Relaxed structures from a DFT study of interstitial H in amorphous In-Ga-Zn oxide (In:Ga:Zn = 1:2:1)

They can include metastable forms and reference structures, such as a clean host or a free molecule. Learned potentials proposed many of the starting structures, and made any amorphous part.

A periodic cell (Ga36HIn18O99Zn18, charge -1), relaxed in r2SCAN:
172
Lattice="13.0268 0 0 0 13.0268 0 0 0 13.0268" pbc="T T T"
Ga 1.251 2.681 0.119
O 12.798 3.849 0.09
Ga 3.372 8.239 0.095
O 8.461 12.906 0.187
Ga 10.351 8.122 0.317
O 8.115 5.399 0.407
O 7.036 2.576 0.627
O 4.884 9.121 0.582
Ga 8.609 1.571 0.741
O 10.194 9.964 0.673
O 12.353 8.485 0.795
Ga 11.978 10.363 0.804
Ga 11.285 3.145 0.92
O 0.318 11.694 0.918
Ga 1.437 5.891 1.134
Zn 8.761 11.238 1.119
O 2.245 4.24 1.164
Ga 0.088 0.493 1.37
O 1.724 1.39 1.381
O 4.261 2.353 1.421
O 2.898 7.057 1.529
O 7.409 9.885 1.709
O 11.687 1.626 1.869
O 9.673 7.285 1.9
O 10.586 4.505 2.011
Ga 9.041 5.513 1.956
Ga 3.665 3.958 2.264
O 5.409 4.539 2.33
In 3.435 0.553 2.441
Zn 5.701 9.006 2.361
O 0.253 6.108 2.471
O 6.913 7.435 2.527
O 8.532 1.699 2.592
In 6.413 2.446 2.641
Ga 8.403 8.54 2.591
Zn 12.727 8.105 2.699
O 2.991 11.584 2.736
O 12.019 10.26 2.791
O 5.554 0.483 2.912
O 9.52 11.826 2.917
In 0.957 11.087 3.002
Ga 6.335 5.86 3.2
Ga 2.722 7.845 3.199
O 1.354 9.027 3.182
O 0.298 0.115 3.418
O 7.974 4.968 3.428
O 4.229 8.791 3.494
In 11.699 5.317 3.614
Ga 9.161 0.399 3.729
Zn 12.002 1.601 3.754
Ga 10.53 10.58 3.824
O 9.497 9.034 4.005
O 3.124 3.974 4.083
O 12.43 3.457 4.258
O 3.111 1.09 4.412
O 12.066 7.297 4.414
Ga 5.989 12.697 4.49
In 3.496 10.385 4.577
O 6.097 2.839 4.687
O 5.472 6.269 4.721
O 2.293 6.819 4.683
O 10.637 0.735 4.791
Zn 1.32 3.863 4.774
O 7.739 0.234 4.882
O 5.411 11.062 4.875
O 10.11 5.588 5.048
Zn 4.253 2.445 5.132
Zn 3.719 5.546 5.103
H 6.934 8.796 5.053
O 1.61 11.172 5.114
Zn 10.252 7.572 5.22
In 1.431 0.273 5.311
Ga 8.524 4.69 5.266
Ga 0.594 7.048 5.476
O 11.136 11.004 5.538
O 8.671 2.919 5.691
Ga 7.165 1.781 5.86
O 1.007 2.309 6.004
O 5.593 0.593 6.099
O 0.511 5.256 6.06
Zn 12.171 3.306 6.178
O 3.593 9.129 6.351
In 6.286 9.761 6.402
Ga 11.212 12.969 6.379
Ga 6.056 6.486 6.453
O 0.364 8.475 6.554
O 7.5 5.366 6.7
In 0.299 10.513 6.675
O 12.992 12.631 6.783
O 9.637 8.263 6.904
O 4.348 5.756 6.984
O 3.964 2.485 7.103
O 7.935 10.914 7.083
O 11.264 1.765 7.172
Zn 3.231 7.392 7.215
In 9.965 10.273 7.157
O 2.62 0.274 7.321
Zn 9.424 2.397 7.405
Ga 4.422 0.637 7.453
Ga 2.097 2.225 7.495
O 6.234 7.928 7.52
O 7.747 1.262 7.677
O 10.089 12.357 7.747
Ga 8.239 12.51 7.944
Ga 0.758 5.127 8.048
O 5.107 10.775 7.997
O 12.268 3.958 8.059
O 1.605 6.765 8.113
Ga 3.483 9.904 8.051
O 2.169 3.917 8.2
O 11.886 9.971 8.238
O 1.829 10.665 8.25
Zn 4.266 4.227 8.25
Zn 12.985 8.104 8.484
O 11.534 6.758 8.564
Ga 9.967 7.695 8.609
Ga 12.286 2.174 8.695
O 9.274 3.733 8.735
O 5.996 3.484 8.895
In 7.478 4.966 8.947
Zn 10.774 5.022 8.907
O 0.991 1.649 8.959
In 1.487 12.569 9.022
O 3.685 8.317 9.059
O 4.912 0.401 9.187
Zn 5.623 7.935 9.36
O 8.874 6.511 9.464
Zn 6.105 11.017 9.606
O 9.757 9.322 9.653
O 7.664 12.187 9.66
In 6.507 1.683 9.755
O 3.566 5.105 9.98
O 0.742 5.122 10.087
O 6.198 6.252 10.135
O 11.327 1.846 10.183
Zn 2.126 3.762 10.241
In 2.283 6.941 10.16
In 11.471 10.678 10.16
O 12.837 12.283 10.15
O 0.57 8.13 10.37
O 6.608 9.222 10.465
In 9.588 2.89 10.782
O 8.18 1.373 10.906
O 10.72 4.645 10.864
Ga 8.418 9.227 10.912
O 2.486 12.383 10.931
Ga 4.229 12.924 10.941
O 7.918 4.257 11.086
Ga 11.913 0.441 11.227
Ga 4.825 5.678 11.157
O 10.441 12.285 11.191
O 5.26 11.503 11.349
Ga 8.58 12.549 11.337
In 9.137 6.054 11.547
O 5.065 1.428 11.562
In 12.46 5.439 11.656
O 3.771 7.1 11.735
O 2.549 2.792 11.839
O 12.542 10.186 11.914
O 8.139 10.758 11.95
Zn 1.363 11.201 12.061
O 11.014 6.83 12.226
O 8.708 8.012 12.239
Ga 0.401 8.438 12.199
O 5.214 4.321 12.37
O 0.987 6.585 12.527
In 6.234 10.098 12.504
O 12.948 1.119 12.563
Ga 4.271 2.697 12.583
Ga 7.041 4.116 12.702
O 1.994 9.364 12.652
O 9.89 2.582 12.904

A periodic cell (Ga36HIn18O99Zn18, charge -1), relaxed in HSE06:
172
Lattice="13.0268 0 0 0 13.0268 0 0 0 13.0268" pbc="T T T"
Ga 1.253 2.687 0.137
O 12.795 3.841 0.09
Ga 3.374 8.228 0.09
O 8.474 12.908 0.17
Ga 10.352 8.118 0.317
O 8.126 5.393 0.41
O 7.035 2.578 0.627
O 4.891 9.113 0.555
O 10.204 9.963 0.65
Ga 8.604 1.568 0.735
O 12.352 8.486 0.788
Ga 11.983 10.357 0.801
Ga 11.281 3.147 0.922
O 0.31 11.693 0.926
Ga 1.432 5.896 1.145
Zn 8.758 11.227 1.108
O 2.239 4.245 1.19
Ga 0.086 0.491 1.362
O 1.722 1.384 1.379
O 4.252 2.352 1.423
O 2.887 7.069 1.531
O 7.412 9.878 1.716
O 11.699 1.632 1.863
O 9.661 7.291 1.894
O 10.588 4.505 2.021
Ga 9.048 5.518 1.958
Ga 3.667 3.955 2.274
O 5.408 4.535 2.328
Zn 5.694 8.995 2.342
In 3.414 0.549 2.451
O 0.237 6.106 2.469
O 6.904 7.431 2.529
O 8.511 1.673 2.582
In 6.4 2.415 2.626
Ga 8.392 8.536 2.595
Zn 12.721 8.102 2.702
O 2.968 11.593 2.747
O 12.011 10.264 2.786
O 5.527 0.472 2.908
O 9.511 11.815 2.915
In 0.942 11.093 3.013
Ga 6.337 5.851 3.194
Ga 2.707 7.866 3.194
O 1.338 9.039 3.172
O 0.303 0.119 3.423
O 7.984 4.991 3.434
O 4.208 8.817 3.475
In 11.701 5.311 3.62
Ga 9.148 0.382 3.724
Zn 11.996 1.602 3.748
Ga 10.519 10.571 3.818
O 9.497 9.02 4
O 3.131 3.977 4.088
O 12.431 3.463 4.266
O 3.101 1.088 4.414
O 12.073 7.279 4.425
Ga 5.965 12.707 4.494
In 3.491 10.388 4.585
O 6.096 2.812 4.657
O 5.482 6.266 4.716
O 2.282 6.828 4.668
O 10.623 0.736 4.779
Zn 1.323 3.859 4.78
O 7.719 0.23 4.867
O 5.382 11.085 4.909
O 10.112 5.585 5.046
H 6.932 8.839 5.029
Zn 4.252 2.441 5.133
Zn 3.718 5.571 5.086
O 1.612 11.171 5.117
Zn 10.254 7.568 5.23
In 1.431 0.268 5.31
Ga 8.524 4.698 5.268
Ga 0.596 7.048 5.488
O 11.113 11.006 5.526
O 8.653 2.931 5.701
Ga 7.167 1.775 5.846
O 1.012 2.302 6.004
O 5.58 0.614 6.095
O 0.534 5.256 6.074
Zn 12.184 3.3 6.186
Ga 6.056 6.484 6.447
O 3.551 9.133 6.352
In 6.314 9.78 6.397
Ga 11.21 12.963 6.358
O 0.361 8.478 6.561
O 7.501 5.374 6.703
In 0.328 10.511 6.697
O 12.987 12.619 6.747
O 9.653 8.276 6.919
O 4.347 5.76 6.972
O 3.953 2.494 7.104
O 7.955 10.913 7.089
O 11.258 1.765 7.165
Zn 3.237 7.393 7.23
In 9.983 10.278 7.151
O 2.625 0.283 7.341
Zn 9.413 2.396 7.408
Ga 4.423 0.661 7.458
Ga 2.086 2.217 7.5
O 6.22 7.941 7.489
O 7.748 1.248 7.662
O 10.097 12.357 7.729
Ga 8.256 12.508 7.947
Ga 3.493 9.903 8.045
O 5.123 10.753 7.999
O 12.275 3.954 8.066
Ga 0.77 5.114 8.059
O 1.606 6.755 8.121
O 2.164 3.896 8.229
Zn 4.265 4.234 8.245
O 11.892 9.986 8.243
O 1.85 10.687 8.255
Zn 12.98 8.09 8.491
O 11.521 6.765 8.58
Ga 9.961 7.703 8.624
Ga 12.27 2.166 8.691
O 9.274 3.73 8.746
O 0.968 1.628 8.942
O 6.008 3.491 8.897
Zn 10.784 5.019 8.92
In 7.49 4.964 8.953
In 1.495 12.572 9.041
O 3.689 8.319 9.058
O 4.937 0.41 9.183
Zn 5.641 7.94 9.341
O 8.878 6.505 9.473
Zn 6.125 11.019 9.601
O 9.771 9.319 9.677
O 7.697 12.166 9.659
In 6.506 1.705 9.76
O 3.566 5.113 9.976
O 0.738 5.13 10.101
O 6.188 6.244 10.108
O 11.318 1.841 10.183
In 2.289 6.947 10.153
In 11.485 10.68 10.164
O 12.843 12.283 10.15
Zn 2.128 3.783 10.264
O 0.588 8.125 10.378
O 6.62 9.219 10.467
In 9.589 2.892 10.787
O 8.183 1.373 10.878
O 10.725 4.638 10.872
Ga 8.428 9.232 10.925
O 2.5 12.388 10.932
Ga 4.24 12.93 10.931
O 7.927 4.262 11.095
Ga 4.829 5.679 11.148
Ga 11.916 0.439 11.221
O 10.449 12.28 11.178
O 5.262 11.509 11.339
Ga 8.592 12.547 11.329
In 9.15 6.048 11.549
O 5.051 1.441 11.551
In 12.461 5.434 11.668
O 3.764 7.088 11.732
O 2.55 2.811 11.862
O 12.556 10.185 11.909
O 8.121 10.757 11.96
Zn 1.377 11.193 12.07
O 8.726 8.001 12.227
Ga 0.41 8.436 12.202
O 11.012 6.803 12.253
O 5.223 4.323 12.36
O 0.975 6.581 12.542
In 6.219 10.098 12.477
O 12.944 1.113 12.563
Ga 4.274 2.704 12.589
O 2.004 9.357 12.649
Ga 7.045 4.121 12.707
O 9.885 2.584 12.91

A periodic cell (Ga36HIn18O99Zn18, charge -1), relaxed in r2SCAN:
172
Lattice="13.0268 0 0 0 13.0268 0 0 0 13.0268" pbc="T T T"
O 12.886 3.709 0.001
Ga 3.375 8.343 0.101
Ga 10.363 8.187 0.244
O 8.445 12.873 0.195
O 8.168 5.432 0.421
O 7.098 2.542 0.63
O 4.872 9.208 0.645
O 10.196 10.017 0.617
Ga 8.664 1.532 0.757
O 12.359 8.507 0.775
Ga 11.976 10.376 0.816
Ga 11.377 3.046 0.879
O 2.638 4.378 0.986
Ga 1.699 5.924 1.037
O 0.3 11.675 0.99
Zn 8.746 11.219 1.145
O 1.705 1.286 1.305
O 4.318 2.329 1.445
O 3.033 7.168 1.546
Ga 0.021 0.458 1.582
O 7.401 9.823 1.689
O 10.845 4.606 1.784
O 9.72 7.337 1.813
O 11.513 1.498 1.886
Ga 9.255 5.518 1.87
Ga 3.918 4.057 2.206
O 5.705 4.502 2.282
In 3.417 0.548 2.417
O 0.582 6.254 2.423
Zn 5.668 8.869 2.385
O 8.534 1.597 2.61
In 6.443 2.329 2.615
Ga 8.423 8.496 2.56
Zn 12.691 8.086 2.702
O 6.946 7.417 2.759
O 11.977 10.154 2.818
O 2.998 11.59 2.817
O 5.502 0.403 2.986
In 0.929 11.038 3.04
O 9.451 11.703 2.987
O 0.113 3.228 3.241
O 1.339 9.004 3.248
Ga 6.602 5.718 3.34
Ga 2.68 7.792 3.262
O 0.269 0.012 3.442
O 8.305 4.919 3.354
In 12.207 5.072 3.374
O 4.227 8.712 3.605
Ga 9.179 0.308 3.75
Zn 11.694 2.022 3.795
Ga 10.492 10.446 3.863
O 3.356 3.972 3.99
Zn 1.691 2.954 4.137
O 9.412 8.926 4.071
O 2.867 1.305 4.309
O 11.96 7.038 4.324
O 6.115 2.771 4.636
In 3.479 10.378 4.559
Ga 6.035 12.644 4.55
O 10.996 3.872 4.694
O 10.651 0.721 4.773
O 5.559 6.075 4.784
O 7.751 0.251 4.938
O 2.291 6.862 4.855
O 5.513 10.935 4.852
Zn 4.315 2.376 5.126
Ga 9.298 4.724 5.066
Zn 3.676 5.489 5.113
Zn 10.026 7.236 5.208
O 1.59 11.148 5.163
In 1.29 0.23 5.327
Ga 0.453 6.977 5.476
O 11.094 10.904 5.555
Ga 7.215 1.867 5.843
O 8.577 3.152 5.815
O 0.863 2.336 5.931
O 5.47 0.556 6.075
Zn 12.256 3.59 6.145
O 0.325 5.291 6.195
Ga 11.134 0.003 6.425
O 3.664 9.264 6.423
Ga 5.895 6.533 6.514
O 0.327 8.452 6.505
In 0.144 10.483 6.634
In 5.946 9.995 6.664
O 12.898 12.6 6.805
O 9.549 8.161 6.926
O 4.238 5.831 7.022
O 3.884 2.513 7.055
O 7.404 5.616 7.103
H 8.104 6.291 7.076
Zn 3.032 7.47 7.084
In 9.838 10.199 7.115
O 7.779 10.912 7.057
O 11.166 1.74 7.231
O 2.533 0.304 7.257
Ga 1.994 2.296 7.414
Zn 9.396 2.502 7.425
O 6.204 8.098 7.386
Ga 4.334 0.67 7.473
O 7.689 1.292 7.64
O 9.971 12.275 7.684
Ga 8.147 12.533 7.911
O 12.209 3.956 8.139
Ga 0.679 5.173 8.098
O 2.117 3.955 8.201
O 1.561 6.808 8.157
Ga 3.307 9.94 8.166
O 11.784 9.891 8.22
O 4.85 10.974 8.194
Zn 4.18 4.256 8.282
O 1.655 10.659 8.264
Zn 12.956 8.111 8.485
O 11.515 6.753 8.627
Ga 12.213 2.172 8.691
Ga 9.965 7.704 8.666
O 9.217 3.751 8.838
O 0.941 1.679 8.908
O 5.898 3.496 8.943
Zn 10.746 5.018 8.994
O 3.639 8.337 9.048
In 1.393 12.605 8.97
O 4.782 0.514 9.226
In 7.401 4.937 9.164
Zn 5.556 7.974 9.332
O 8.843 6.534 9.527
O 9.672 9.347 9.64
O 7.556 12.243 9.634
Zn 6.002 11.094 9.731
In 6.426 1.707 9.825
O 12.712 12.314 10.036
O 3.514 5.116 10.051
O 0.704 5.151 10.114
In 11.429 10.651 10.135
O 11.311 1.881 10.235
Zn 2.066 3.767 10.233
O 6.109 6.319 10.151
In 2.248 6.955 10.191
O 0.578 8.207 10.366
O 6.516 9.266 10.447
In 9.552 2.891 10.83
O 8.134 1.374 10.919
Ga 8.33 9.222 10.89
O 2.39 12.426 10.911
O 10.697 4.648 10.965
Ga 4.125 12.998 10.979
O 10.357 12.256 11.14
Ga 11.811 0.399 11.193
O 7.871 4.258 11.175
Ga 4.776 5.718 11.221
Ga 8.52 12.556 11.326
O 5.167 11.582 11.452
O 5.008 1.469 11.622
In 9.156 6.076 11.586
In 12.465 5.429 11.731
O 2.502 2.682 11.758
O 3.763 7.181 11.752
O 12.531 10.25 11.903
O 8.076 10.771 11.911
O 11.06 6.947 12.111
Zn 1.316 11.252 12.088
O 8.681 8.041 12.231
Ga 0.391 8.474 12.188
O 5.206 4.347 12.407
O 1.028 6.611 12.497
O 12.852 0.96 12.588
Ga 4.18 2.761 12.618
In 6.213 10.178 12.572
O 1.973 9.425 12.665
Ga 7.023 4.144 12.823
Ga 1.119 2.331 12.899
O 9.92 2.542 12.909

A periodic cell (Ga36HIn18O99Zn18, charge -1), relaxed in HSE06:
172
Lattice="13.0268 0 0 0 13.0268 0 0 0 13.0268" pbc="T T T"
Ga 3.377 8.359 0.095
Ga 10.363 8.18 0.244
O 8.447 12.871 0.172
O 8.179 5.421 0.414
O 7.087 2.544 0.631
O 4.874 9.225 0.628
O 10.207 10.008 0.607
Ga 8.646 1.524 0.741
O 12.362 8.504 0.762
Ga 11.981 10.367 0.816
Ga 11.36 3.039 0.863
O 2.709 4.417 0.988
Ga 1.723 5.934 1.025
O 0.293 11.672 0.999
Zn 8.748 11.209 1.129
O 1.699 1.267 1.281
O 4.303 2.335 1.473
O 3.025 7.201 1.54
Ga 0.024 0.448 1.598
O 7.405 9.821 1.698
O 10.84 4.589 1.787
O 9.713 7.339 1.81
O 11.536 1.509 1.882
Ga 9.264 5.524 1.859
Ga 3.938 4.06 2.247
O 5.723 4.495 2.298
In 3.396 0.549 2.431
O 0.576 6.242 2.386
Zn 5.669 8.875 2.373
O 8.521 1.572 2.59
In 6.433 2.297 2.605
Ga 8.418 8.494 2.56
O 6.941 7.416 2.746
Zn 12.699 8.077 2.693
O 11.981 10.151 2.81
O 2.987 11.598 2.834
O 5.476 0.393 2.983
In 0.927 11.037 3.05
O 9.465 11.692 2.976
O 1.329 9.013 3.24
O 0.132 3.237 3.271
In 12.222 5.068 3.347
Ga 6.613 5.722 3.342
Ga 2.677 7.818 3.255
O 0.291 0.005 3.447
O 8.326 4.95 3.353
O 4.215 8.743 3.59
Ga 9.177 0.291 3.734
Zn 11.685 2.041 3.788
Ga 10.498 10.435 3.854
O 3.372 3.976 4.017
O 9.417 8.918 4.06
Zn 1.704 2.964 4.178
O 2.865 1.302 4.319
O 11.977 7.011 4.32
O 6.127 2.739 4.617
In 3.483 10.387 4.572
Ga 6.015 12.649 4.553
O 11.019 3.888 4.686
O 10.646 0.718 4.754
O 5.575 6.099 4.784
O 2.281 6.862 4.819
O 7.737 0.24 4.901
O 5.502 10.944 4.877
Ga 9.321 4.705 5.046
Zn 4.331 2.356 5.148
Zn 3.684 5.524 5.108
Zn 10.022 7.253 5.231
O 1.599 11.149 5.169
In 1.304 0.225 5.334
Ga 0.461 6.979 5.477
O 11.108 10.885 5.54
Ga 7.248 1.857 5.813
O 8.599 3.145 5.79
O 0.877 2.328 5.949
O 5.449 0.56 6.073
Zn 12.281 3.613 6.145
O 0.35 5.301 6.214
Ga 11.143 0.024 6.41
O 3.664 9.272 6.428
Ga 5.902 6.546 6.516
O 0.327 8.455 6.505
In 0.151 10.483 6.639
In 5.97 10.01 6.672
O 12.9 12.597 6.776
H 8.138 5.949 6.873
O 9.562 8.203 6.932
O 4.24 5.852 7.018
O 7.796 10.924 7.037
O 3.888 2.521 7.076
O 7.309 5.515 7.125
Zn 3.049 7.483 7.13
In 9.858 10.221 7.102
O 11.165 1.752 7.218
O 2.551 0.317 7.292
Ga 1.997 2.284 7.435
Zn 9.379 2.502 7.43
O 6.199 8.11 7.379
Ga 4.355 0.692 7.501
O 7.716 1.278 7.585
O 9.985 12.281 7.651
Ga 8.165 12.539 7.906
O 12.211 3.961 8.14
Ga 0.689 5.17 8.11
O 2.114 3.941 8.227
O 1.558 6.81 8.173
O 11.79 9.908 8.224
Ga 3.32 9.957 8.159
O 4.872 10.969 8.201
Zn 4.168 4.281 8.284
O 1.672 10.682 8.254
Zn 12.932 8.1 8.483
O 11.48 6.765 8.625
Ga 12.2 2.177 8.68
Ga 9.928 7.707 8.662
O 9.206 3.756 8.844
O 0.917 1.664 8.902
O 5.87 3.529 9.007
Zn 10.749 5.019 9.005
In 1.39 12.606 8.979
O 3.636 8.355 9.05
In 7.397 4.949 9.188
O 4.822 0.524 9.253
Zn 5.562 7.991 9.335
O 8.837 6.526 9.543
O 7.636 12.169 9.625
O 9.681 9.335 9.664
Zn 6.025 11.118 9.734
In 6.347 1.8 9.961
O 12.713 12.301 10.033
O 3.498 5.146 10.061
O 0.683 5.161 10.119
In 11.433 10.642 10.137
O 11.283 1.866 10.213
O 6.097 6.327 10.153
In 2.241 6.974 10.194
Zn 2.058 3.8 10.253
O 0.572 8.204 10.371
O 6.519 9.277 10.464
In 9.537 2.884 10.82
O 8.107 1.365 10.893
Ga 8.335 9.227 10.905
O 2.391 12.432 10.911
O 10.694 4.633 10.97
Ga 4.117 13.009 10.99
O 10.357 12.243 11.123
Ga 11.798 0.389 11.167
O 7.861 4.244 11.184
Ga 4.769 5.734 11.222
Ga 8.523 12.541 11.31
O 5.19 11.622 11.456
In 9.166 6.065 11.588
O 4.939 1.507 11.656
In 12.462 5.417 11.74
O 2.468 2.71 11.778
O 3.755 7.195 11.75
O 12.531 10.248 11.9
O 8.066 10.762 11.935
Zn 1.307 11.255 12.092
O 11.054 6.898 12.159
O 8.702 8.028 12.218
Ga 0.398 8.474 12.189
O 5.202 4.358 12.403
O 1.028 6.602 12.492
O 12.829 0.935 12.57
In 6.199 10.19 12.552
Ga 4.122 2.814 12.666
O 1.976 9.429 12.654
Ga 7.014 4.15 12.835
Ga 1.078 2.289 12.873
O 9.908 2.526 12.897
O 12.871 3.688 13.016

A periodic cell (Ga36HIn18O99Zn18, charge -1), relaxed in r2SCAN:
172
Lattice="13.0268 0 0 0 13.0268 0 0 0 13.0268" pbc="T T T"
O 12.864 3.739 0.037
Ga 3.439 8.386 0.003
Ga 10.375 8.162 0.235
O 8.423 12.866 0.174
O 8.225 5.342 0.554
O 4.876 9.296 0.611
O 10.213 9.998 0.566
O 7.072 2.539 0.658
O 12.388 8.542 0.661
Ga 11.988 10.395 0.736
Ga 8.622 1.517 0.762
Ga 11.325 3.088 0.9
Ga 1.79 5.956 0.87
O 2.678 4.377 0.982
O 0.322 11.681 0.965
Zn 8.773 11.21 1.102
O 1.746 1.314 1.263
O 3.082 7.199 1.432
Ga 0.096 0.456 1.478
O 4.31 2.329 1.493
O 7.422 9.858 1.688
O 9.731 7.339 1.827
O 10.815 4.554 1.948
O 11.766 1.65 1.952
Ga 9.263 5.531 2.049
O 0.451 6.307 2.009
Ga 3.827 3.993 2.321
In 3.439 0.503 2.409
O 5.627 4.479 2.373
Zn 5.68 8.973 2.351
Ga 8.429 8.512 2.542
O 8.546 1.578 2.619
In 6.406 2.281 2.639
O 6.915 7.461 2.621
Zn 12.713 8.066 2.577
O 11.992 10.162 2.749
O 2.964 11.532 2.728
O 5.56 0.312 2.893
O 9.492 11.682 2.922
In 0.917 11.028 3.014
Ga 2.716 7.82 3.135
In 12.521 4.926 3.199
O 1.336 8.984 3.193
Ga 6.492 5.822 3.269
O 0.289 0.092 3.435
O 4.235 8.731 3.542
O 8.236 5.186 3.63
Ga 9.126 0.239 3.749
Ga 10.528 10.449 3.83
Zn 11.945 1.522 3.897
O 9.457 8.917 4.042
O 3.225 3.934 4.098
O 12.075 6.99 4.194
O 3.178 0.954 4.401
In 3.464 10.359 4.531
Ga 5.958 12.605 4.519
Zn 1.233 3.737 4.607
O 2.274 6.769 4.614
O 6.08 2.688 4.675
O 11.24 3.16 4.681
O 5.513 6.228 4.738
O 10.589 0.474 4.822
O 5.491 10.882 4.827
O 7.702 0.15 4.901
H 10.323 2.882 4.882
Zn 4.207 2.411 5.11
Zn 3.713 5.539 5.096
O 1.585 11.127 5.111
Zn 10.365 7.422 5.21
In 1.442 0.235 5.313
Ga 0.545 7.002 5.357
Ga 8.547 4.732 5.498
O 11.155 10.793 5.535
O 8.622 2.909 5.74
O 1.046 2.278 5.839
O 10.132 5.553 5.799
Ga 7.142 1.7 5.875
Zn 11.667 4.406 6.124
O 0.42 5.301 6.141
O 5.572 0.425 6.161
O 0.311 8.42 6.441
O 3.668 9.22 6.41
Ga 5.992 6.477 6.492
Ga 11.157 12.979 6.502
In 5.947 9.946 6.644
In 0.155 10.465 6.595
O 7.362 5.324 6.832
O 12.951 12.594 6.765
O 9.605 8.18 6.869
O 4.288 5.814 7.003
O 7.773 10.867 7.049
O 3.952 2.484 7.079
In 9.848 10.18 7.092
Zn 3.157 7.434 7.224
O 2.587 0.282 7.297
O 11.084 1.624 7.324
Ga 2.043 2.286 7.388
O 6.238 8.044 7.386
Ga 4.383 0.648 7.49
Zn 9.348 2.373 7.492
O 7.689 1.222 7.675
O 9.978 12.187 7.729
Ga 8.144 12.463 7.935
O 12.153 4.016 8.031
O 2.153 3.964 8.141
Ga 0.699 5.152 8.078
Ga 3.306 9.943 8.138
O 1.581 6.791 8.153
O 11.815 9.882 8.194
O 1.657 10.654 8.23
O 4.862 10.95 8.173
Zn 4.22 4.248 8.261
Zn 12.96 8.102 8.431
Ga 12.217 2.236 8.602
O 11.529 6.753 8.617
Ga 9.953 7.667 8.595
O 9.209 3.722 8.814
O 0.94 1.721 8.858
In 1.378 12.616 8.916
O 5.92 3.52 8.976
In 7.449 4.959 9.019
Zn 10.723 5.034 9.007
O 3.653 8.345 9.046
O 4.834 0.502 9.251
Zn 5.579 7.987 9.325
O 8.879 6.488 9.504
O 9.684 9.311 9.613
Zn 5.985 11.104 9.719
O 7.595 12.17 9.659
In 6.402 1.758 9.892
O 12.687 12.353 9.95
O 3.512 5.106 10.042
O 6.13 6.291 10.041
O 0.672 5.074 10.063
In 11.425 10.676 10.077
O 11.366 1.964 10.213
Zn 2.077 3.734 10.174
In 2.242 6.933 10.205
O 0.588 8.237 10.295
O 6.529 9.271 10.451
In 9.557 2.885 10.825
O 8.137 1.372 10.912
Ga 8.351 9.203 10.873
O 2.389 12.459 10.869
Ga 4.123 0.006 10.984
O 10.697 4.631 10.964
Ga 11.824 0.442 11.12
O 10.378 12.286 11.123
O 7.882 4.29 11.189
Ga 4.828 5.701 11.157
Ga 8.538 12.544 11.312
O 5.177 11.619 11.445
In 9.15 6.04 11.606
O 4.967 1.52 11.651
In 12.48 5.421 11.704
O 3.859 7.205 11.684
O 2.492 2.732 11.758
O 12.567 10.313 11.838
O 8.128 10.746 11.913
Zn 1.354 11.264 12.019
Ga 0.423 8.517 12.101
O 11.055 6.877 12.155
O 8.689 8.006 12.215
O 1.139 6.617 12.3
O 5.233 4.374 12.408
O 12.868 0.964 12.541
In 6.245 10.222 12.545
O 2.014 9.443 12.574
Ga 4.151 2.827 12.668
Ga 7.045 4.144 12.844
Ga 1.099 2.36 12.867
O 9.927 2.486 12.925
